Relaxed crystal structures

Rb2CuMnCl6 (C2/m), relaxed in r2SCAN+U+rVV10:
{"group": "C2/m", "cell": {"a": 12.193, "b": 6.828, "c": 6.103, "beta": 91.9}, "sites": [["Rb", "4i", 0.3258, 0, 0.7679], ["Cu", "2a", 0, 0, 0], ["Mn", "2c", 0, 0, 0.5], ["Cl", "4i", 0.1742, 0, 0.2973], ["Cl", "8j", 0.0756, 0.2407, 0.7822]]}

RbMnCl3 (Pm-3m), relaxed in r2SCAN+U+rVV10:
{"group": "Pm-3m", "cell": {"a": 5.036}, "sites": [["Rb", "1b", 0.5, 0.5, 0.5], ["Mn", "1a", 0, 0, 0], ["Cl", "3d", 0.5, 0, 0]]}

Rb2MnCl6 (Fm-3m), relaxed in r2SCAN+U+rVV10:
{"group": "Fm-3m", "cell": {"a": 9.761}, "sites": [["Rb", "8c", 0.25, 0.25, 0.25], ["Mn", "4a", 0, 0, 0], ["Cl", "24e", 0.2349, 0, 0]]}

Rb2MnCl5 (P4/mmm), relaxed in r2SCAN+U+rVV10:
{"group": "P4/mmm", "cell": {"a": 6.854, "c": 5.026}, "sites": [["Rb", "2e", 0, 0.5, 0.5], ["Mn", "1a", 0, 0, 0], ["Cl", "1b", 0, 0, 0.5], ["Cl", "4j", 0.2395, 0.2395, 0]]}

Rb2CuMnCl6 (I4/mmm), relaxed in r2SCAN+U+rVV10:
{"group": "I4/mmm", "cell": {"a": 6.861, "c": 10.257}, "sites": [["Rb", "4d", 0, 0.5, 0.25], ["Cu", "2a", 0, 0, 0], ["Mn", "2b", 0, 0, 0.5], ["Cl", "4e", 0, 0, 0.2661], ["Cl", "8h", 0.2392, 0.2392, 0]]}

Rb2CuMnCl6 (R-3m), relaxed in r2SCAN+U+rVV10:
{"group": "R-3m", "cell": {"a": 6.948, "c": 34.054}, "sites": [["Rb", "3a", 0, 0, 0], ["Rb", "3b", 0, 0, 0.5], ["Rb", "6c", 0, 0, 0.248], ["Cu", "6c", 0, 0, 0.1273], ["Mn", "6c", 0, 0, 0.3773], ["Cl", "9d", 0.5, 0, 0.5], ["Cl", "9e", 0.5, 0, 0], ["Cl", "18h", 0.1642, 0.8358, 0.0845]]}

Rb2CuMnCl6 (C2), relaxed in r2SCAN+U+rVV10:
{"group": "C2", "cell": {"a": 7.032, "b": 12.007, "c": 11.756, "beta": 93.55}, "sites": [["Rb", "2a", 0, 0.333, 0], ["Rb", "2b", 0, 0.9899, 0.5], ["Rb", "4c", 0.0027, 0.6572, 0.2428], ["Cu", "4c", -0.0035, -0.0005, 0.1278], ["Mn", "4c", 1.0018, 0.326, 0.3651], ["Cl", "4c", 0.0136, 0.1504, 0.2513], ["Cl", "4c", 0.2458, 0.913, 0.2361], ["Cl", "4c", 0.7485, 0.902, 0.2561], ["Cl", "2a", 0, 0.8505, 0], ["Cl", "4c", 0.2457, 0.0845, 0.9819], ["Cl", "2b", 0, 0.4903, 0.5], ["Cl", "4c", 0.2427, 0.2437, 0.5158]]}

Rb2CuMnCl6 (Cmcm), relaxed in r2SCAN+U+rVV10:
{"group": "Cmcm", "cell": {"a": 9.727, "b": 13.978, "c": 6.983}, "sites": [["Rb", "8g", 0.253, 0.3748, 0.25], ["Cu", "4c", 0, 0.1198, 0.25], ["Mn", "4c", 0, 0.6288, 0.25], ["Cl", "4a", 0, 0, 0], ["Cl", "4b", 0, 0.5, 0], ["Cl", "8f", 0, 0.249, 0.4978], ["Cl", "8g", 0.2436, 0.124, 0.25]]}

RbMnCl4 (Amm2), relaxed in r2SCAN+U+rVV10:
{"group": "Amm2", "cell": {"a": 4.884, "b": 4.913, "c": 14.1}, "sites": [["Rb", "2b", 0.5, 0, 0.675], ["Mn", "2a", 0, 0, -0.0041], ["Cl", "2a", 0, 0, 0.1597], ["Cl", "2a", 0, 0, 0.8358], ["Cl", "2a", 0, 0, 0.5008], ["Cl", "2b", 0.5, 0, 0.0001]]}

Rb2MnCl4 (I4/mmm), relaxed in r2SCAN+U+rVV10:
{"group": "I4/mmm", "cell": {"a": 5.016, "c": 16.097}, "sites": [["Rb", "4e", 0, 0, 0.3582], ["Mn", "2a", 0, 0, 0], ["Cl", "4c", 0, 0.5, 0], ["Cl", "4e", 0, 0, 0.1576]]}

Rb2MnCl5 (P4/mmm), relaxed in r2SCANh:
{"group": "P4/mmm", "cell": {"a": 6.953, "c": 5.053}, "sites": [["Rb", "2e", 0, 0.5, 0.5], ["Mn", "1a", 0, 0, 0], ["Cl", "1b", 0, 0, 0.5], ["Cl", "4j", 0.2349, 0.2349, 0]]}
